Relaxed surfaces of In2SbTe (P4/mmm)

Miller indices refer to the conventional cell with roughly a = 4.4 Å, c = 6.2 Å. A slab's termination, or an adsorbate's site, needn't be the most stable one. Unless it was free, the lattice is the bulk crystal's, which may come from another functional.

A (110) slab with N added as an adsorbate (6 In, 1 N, 3 Sb and 3 Te atoms), relaxed in RPBE with the first 8 atoms held:
13
Lattice="6.2635 0 0 0 6.2877 0 0 0 20.6277" pbc="T T F"
Te 0 0 5.758
In 3.132 0 6.044
In 0 3.144 5.962
Sb 3.132 3.144 6.068
In 0 0 9.064
Sb 3.132 0 9.064
Te 0 3.144 9.064
In 3.132 3.144 9.064
Sb 2.912 2.756 12.028
In 3.859 6.163 11.972
In 0.064 3.723 12.206
Te 0.453 0.366 12.439
N 4.239 4.132 12.686

A (110) slab (6 In, 3 Sb and 3 Te atoms), relaxed in RPBE with the first 8 atoms held:
12
Lattice="6.2635 0 0 0 6.2877 0 0 0 20.6277" pbc="T T F"
Te 0 0 5.758
In 3.132 0 6.044
In 0 3.144 5.962
Sb 3.132 3.144 6.068
In 0 0 9.064
Sb 3.132 0 9.064
Te 0 3.144 9.064
In 3.132 3.144 9.064
Sb 3.126 3.139 12.059
In 3.13 6.283 12.06
In 6.257 3.136 12.156
Te 6.261 6.282 12.431

A (110) slab with H added as an adsorbate (1 H, 6 In, 3 Sb and 3 Te atoms), relaxed in RPBE with the first 8 atoms held:
13
Lattice="6.2635 0 0 0 6.2877 0 0 0 20.6277" pbc="T T F"
Te 0 0 5.758
In 3.132 0 6.044
In 0 3.144 5.962
Sb 3.132 3.144 6.068
In 0 0 9.064
Sb 3.132 0 9.064
Te 0 3.144 9.064
In 3.132 3.144 9.064
In 3.132 0 12.091
In 0 3.144 12.188
Te 0 0 12.355
Sb 3.132 3.144 12.621
H 3.132 3.144 14.355

A (110) slab with H added as an adsorbate (1 H, 6 In, 3 Sb and 3 Te atoms), relaxed in RPBE with the first 8 atoms held:
13
Lattice="6.2635 0 0 0 6.2877 0 0 0 20.6277" pbc="T T F"
Te 0 0 5.758
In 3.132 0 6.044
In 0 3.144 5.962
Sb 3.132 3.144 6.068
In 0 0 9.064
Sb 3.132 0 9.064
Te 0 3.144 9.064
In 3.132 3.144 9.064
H 3.142 3.167 11.206
In 3.122 0.02 12.151
In 0.006 3.14 12.283
Te 6.257 6.283 12.309
Sb 3.134 3.151 12.989

A (001) slab (6 In, 3 Sb and 3 Te atoms), relaxed in r2SCAN+rVV10 with the first 4 atoms held:
12
Lattice="4.3235 0 0 0 4.3235 0 0 0 29.591" pbc="T T F"
In 0 0 13.27
Te 2.162 2.162 13.27
Sb 0 0 16.321
In 2.162 2.162 16.321
Te 2.162 2.162 6.9
In 0 0 7.341
In 2.162 2.162 10.045
Sb 0 0 10.276
Te 2.162 2.162 19.308
In 0 0 19.454
In 2.162 2.162 22.325
Sb 0 0 22.419

A (110) slab (10 In, 5 Sb and 5 Te atoms), relaxed in r2SCAN+rVV10:
20
Lattice="6.1004 0 0 0 6.1144 0 0 0 26.5688" pbc="T T F"
Te 0 0 6.963
Sb 3.05 3.057 7.143
In 0 3.057 7.218
In 3.05 0 7.326
In 0 0 10.059
In 3.05 3.057 10.14
Te 0 3.057 10.211
Sb 3.05 0 10.291
Te 0 0 13.284
In 3.05 0 13.284
In 0 3.057 13.284
Sb 3.05 3.057 13.284
Sb 3.05 0 16.277
Te 0 3.057 16.358
In 3.05 3.057 16.429
In 0 0 16.51
In 3.05 0 19.242
In 0 3.057 19.351
Sb 3.05 3.057 19.426
Te 0 0 19.606

A (111) slab (24 In, 12 Sb and 12 Te atoms), relaxed in r2SCAN+rVV10:
48
Lattice="6.1144 0 0 0 13.6471 0 0 0 30.7391" pbc="T T F"
Sb 3.057 1.6 7.154
In 0 1.485 7.482
Te 3.057 11.034 8.202
Te 0 4.291 8.443
In 3.057 4.082 8.635
In 0 11.224 8.688
In 3.057 0.012 9.633
Sb 3.057 6.824 9.823
Sb 0 0.158 10.136
In 0 6.766 10.165
In 3.057 9.68 10.878
In 0 2.948 11.212
Te 0 9.582 11.195
Te 3.057 2.774 11.346
In 3.057 5.533 12.485
Sb 3.057 12.296 12.491
Sb 0 5.446 12.822
In 0 12.264 12.76
Te 3.057 8.192 13.926
In 3.057 1.277 13.993
Te 0 1.416 14.023
In 0 8.201 14.133
In 3.057 10.942 15.186
Sb 3.057 4.049 15.35
Sb 0 10.917 15.389
In 0 4.025 15.553
In 3.057 6.766 16.606
In 0 0.042 16.746
Te 3.057 13.551 16.717
Te 0 6.775 16.814
Sb 3.057 9.521 17.918
In 3.057 2.702 17.979
Sb 0 2.67 18.248
In 0 9.434 18.254
Te 0 12.192 19.393
Te 3.057 5.385 19.544
In 3.057 12.019 19.528
In 0 5.287 19.861
Sb 3.057 1.162 20.603
In 3.057 8.201 20.574
Sb 0 8.142 20.916
In 0 1.307 21.106
In 3.057 3.743 22.051
In 0 10.884 22.104
Te 3.057 10.676 22.296
Te 0 3.933 22.537
In 3.057 13.481 23.257
Sb 0 13.367 23.585

A (211) slab (28 In, 14 Sb and 14 Te atoms), relaxed in r2SCAN+rVV10 with the first 20 atoms held:
56
Lattice="8.6372 0 0 4.2888 14.3261 0 0 0 27.2422" pbc="T T F"
In 2.154 5.867 11.778
In 6.473 5.867 11.778
In 4.299 13.03 11.778
In 8.617 13.03 11.778
Sb 4.319 3.914 12.7
Te 8.637 3.914 12.7
Sb 6.463 11.078 12.7
Te 10.782 11.078 12.7
In 2.164 1.962 13.621
In 6.483 1.962 13.621
In 4.309 9.125 13.621
In 8.627 9.125 13.621
Sb 0.01 0.009 14.543
Te 4.328 0.009 14.543
Sb 2.154 7.172 14.543
Te 6.473 7.172 14.543
In 4.319 5.219 15.464
In 8.637 5.219 15.464
In 6.463 12.382 15.464
In 10.782 12.382 15.464
Sb 6.442 8.015 6.828
Te 8.882 0.95 6.979
In 4.512 6.389 8.232
In 8.393 6.441 8.272
In 6.226 13.432 8.342
In 11.197 13.524 8.365
Te 8.611 11.784 8.57
Te 6.462 4.321 8.855
Sb 2.114 4.747 9.03
Sb 4.387 11.447 9.238
In 6.619 9.53 9.285
In 8.697 2.437 9.588
In 10.644 9.777 9.983
In 4.301 2.684 10.056
Te 2.193 0.662 10.826
Te 4.277 7.824 10.831
Sb 8.504 7.882 10.839
Sb 6.459 0.647 10.85
Te 2.135 3.261 16.416
Sb 6.507 3.276 16.392
Te 4.34 10.425 16.411
Sb 8.75 10.368 16.403
In 8.664 1.24 17.187
In 6.611 8.472 17.259
In 4.269 1.486 17.654
Sb 4.23 6.802 18.004
In 10.636 8.72 17.958
Sb 6.503 13.503 18.213
Te 10.792 13.928 18.387
Te 8.644 6.466 18.672
In 6.057 4.726 18.877
In 2.392 4.817 18.9
In 8.862 11.809 18.97
In 4.105 11.861 19.011
Te 4.083 2.974 20.263
Sb 10.813 10.235 20.415

A (321) slab (36 In, 18 Sb and 18 Te atoms), relaxed in r2SCAN+rVV10 with the first 28 atoms held:
72
Lattice="8.6372 0 0 4.269 22.4419 0 0 0 24.9296" pbc="T T F"
Sb 4.299 10.809 10.7
Te 8.617 10.809 10.7
Te 6.433 22.03 10.7
Sb 10.752 22.03 10.7
In 2.144 8.732 11.288
In 6.463 8.732 11.288
In 4.279 19.953 11.288
In 8.598 19.953 11.288
Te 4.309 6.654 11.876
Sb 8.627 6.654 11.876
Sb 6.443 17.875 11.876
Te 10.762 17.875 11.876
In 2.154 4.576 12.465
In 6.473 4.576 12.465
In 4.289 15.797 12.465
In 8.607 15.797 12.465
Sb 4.319 2.499 13.053
Te 8.637 2.499 13.053
Te 6.453 13.72 13.053
Sb 10.772 13.72 13.053
In 2.164 0.421 13.641
In 6.483 0.421 13.641
In 4.299 11.642 13.641
In 8.617 11.642 13.641
Te 2.144 9.565 14.23
Sb 6.463 9.565 14.23
Sb 4.279 20.786 14.23
Te 8.598 20.786 14.23
Sb 10.731 11.598 6.907
Te 0.148 0.305 7.017
Sb 4.222 18.456 7.608
Te 2.097 7.475 7.894
In 8.837 9.69 7.893
In 4.013 9.714 7.985
Te 8.546 19.187 8.09
In 6.028 20.644 8.127
In 11.179 20.73 8.147
Sb 6.452 8.023 8.349
In 4.317 5.693 8.959
In 6.449 16.979 9.033
In 10.791 16.978 9.092
Te 6.518 3.613 9.186
In 8.574 5.811 9.157
Te 4.261 14.833 9.448
In 10.793 12.729 9.586
Sb 8.642 14.96 9.629
In 8.621 1.546 9.671
Sb 2.119 3.647 9.673
In 6.426 12.909 10.141
In 4.381 1.744 10.213
In 6.381 18.63 14.717
In 4.336 7.465 14.789
Sb 2.12 5.414 15.3
In 8.606 7.645 15.344
Sb 8.643 16.726 15.257
In 10.778 18.828 15.258
Te 6.501 5.541 15.481
Te 4.244 16.761 15.744
In 8.608 3.396 15.838
In 10.825 14.563 15.773
In 4.313 3.395 15.897
In 6.444 14.681 15.971
Sb 4.31 12.351 16.58
Te 2.216 1.187 16.839
In 12.489 22.086 16.783
In 9.003 22.171 16.803
In 6.749 10.66 16.945
In 10.562 10.684 17.037
Te 8.665 12.899 17.035
Sb 6.54 1.918 17.322
Te 10.614 20.069 17.912
Sb 8.668 8.776 18.022

A (210) slab (28 In, 14 Sb and 14 Te atoms), relaxed in r2SCAN+rVV10 with the first 20 atoms held:
56
Lattice="6.1004 0 0 0 19.3354 0 0 0 27.8748" pbc="T T F"
Te 0 4.834 12.004
In 3.05 4.834 12.004
Te 0 14.502 12.004
In 3.05 14.502 12.004
In 0 7.734 12.971
Sb 3.05 7.734 12.971
In 0 17.402 12.971
Sb 3.05 17.402 12.971
Te 0 0.967 13.937
In 3.05 0.967 13.937
Te 0 10.634 13.937
In 3.05 10.634 13.937
In 0 3.867 14.904
Sb 3.05 3.867 14.904
In 0 13.535 14.904
Sb 3.05 13.535 14.904
Te 0 6.767 15.871
In 3.05 6.767 15.871
Te 0 16.435 15.871
In 3.05 16.435 15.871
Sb 3.05 0.192 7.078
In 0 0.221 7.267
Te 0 3.115 7.991
Te 0 12.606 7.977
In 3.05 2.828 8.297
In 3.05 12.848 8.479
In 0 15.332 9.123
In 0 5.843 9.21
Sb 3.05 5.762 9.164
Sb 3.05 15.645 9.213
Te 0 8.719 9.925
In 3.05 18.555 9.872
Te 0 18.406 10.054
In 3.05 8.596 10.178
In 0 11.592 10.85
In 0 1.972 10.906
Sb 3.05 1.939 11.12
Sb 3.05 11.484 11.053
Sb 3.05 9.784 16.822
Sb 3.05 19.33 16.755
In 0 9.677 17.025
In 0 19.297 16.969
In 3.05 12.673 17.697
Te 0 2.863 17.821
Te 0 12.55 17.95
In 3.05 2.714 18.003
Sb 3.05 5.624 18.662
In 0 15.426 18.665
Sb 3.05 15.507 18.711
In 0 5.937 18.752
In 3.05 8.421 19.395
In 3.05 18.441 19.578
Te 0 8.662 19.898
Te 0 18.154 19.884
In 0 1.713 20.608
Sb 3.05 1.742 20.797

A (113) slab (14 In, 7 Sb and 7 Te atoms), relaxed in r2SCAN+rVV10 with the first 12 atoms held:
28
Lattice="6.1144 0 0 3.0572 11.0151 0 0 0 27.0385" pbc="T T F"
Sb 3.057 7.613 11.403
In 6.114 7.613 11.403
In 3.057 0.833 12.249
Te 6.114 0.833 12.249
In 3.057 5.068 13.096
Sb 6.114 5.068 13.096
In 3.057 9.303 13.943
Te 6.114 9.303 13.943
Sb 3.057 2.522 14.789
In 6.114 2.522 14.789
Te 3.057 6.757 15.636
In 6.114 6.757 15.636
Te 3.057 8.085 7.064
In 6.114 8.181 7.626
Te 6.114 5.405 8.508
In 3.057 5.916 9.04
In 3.057 9.898 9.537
Sb 6.114 10.154 9.769
Te 3.057 3.197 10.32
In 6.114 3.453 10.705
In 3.057 0.025 16.41
Sb 3.057 10.931 16.435
In 3.057 4.283 17.297
Te 6.114 4.002 17.42
In 3.057 8.377 18.132
Sb 6.114 8.58 18.061
In 6.114 6.061 19.506
Sb 3.057 5.902 19.736
